Relaxed structures from a DFT study of gaseous RuO2H; name: hydridodioxoruthenium

They can include metastable forms and fragments. An ion may have rearranged or come apart. Learned potentials proposed many of the starting structures.

The neutral form of Ru(O)2H (1 H, 2 O and 1 Ru atoms, doublet), relaxed in ωB97X-D3(BJ):
4
pbc="F F F"
Ru -0.184 -0.129 -0.103
O -0.13 0.791 -1.472
O -1.011 -0.186 1.323
H 1.326 -0.476 0.251

The cation of Ru(O)2H (1 H, 2 O and 1 Ru atoms, charge +1, triplet), relaxed in ωB97X-D3(BJ):
4
pbc="F F F"
Ru -0.83 -0.38 -0.015
O 0.558 0.421 -0.839
O -1.226 -0.261 1.552
H 1.498 0.22 -0.698

The anion of Ru(O)2H (1 H, 2 O and 1 Ru atoms, charge -1, singlet), relaxed in ωB97X-D3(BJ):
4
pbc="F F F"
Ru 0.058 -0.032 0.112
O 1.506 -0.809 -0.227
O -0.894 0.47 1.398
H -0.67 0.371 -1.283
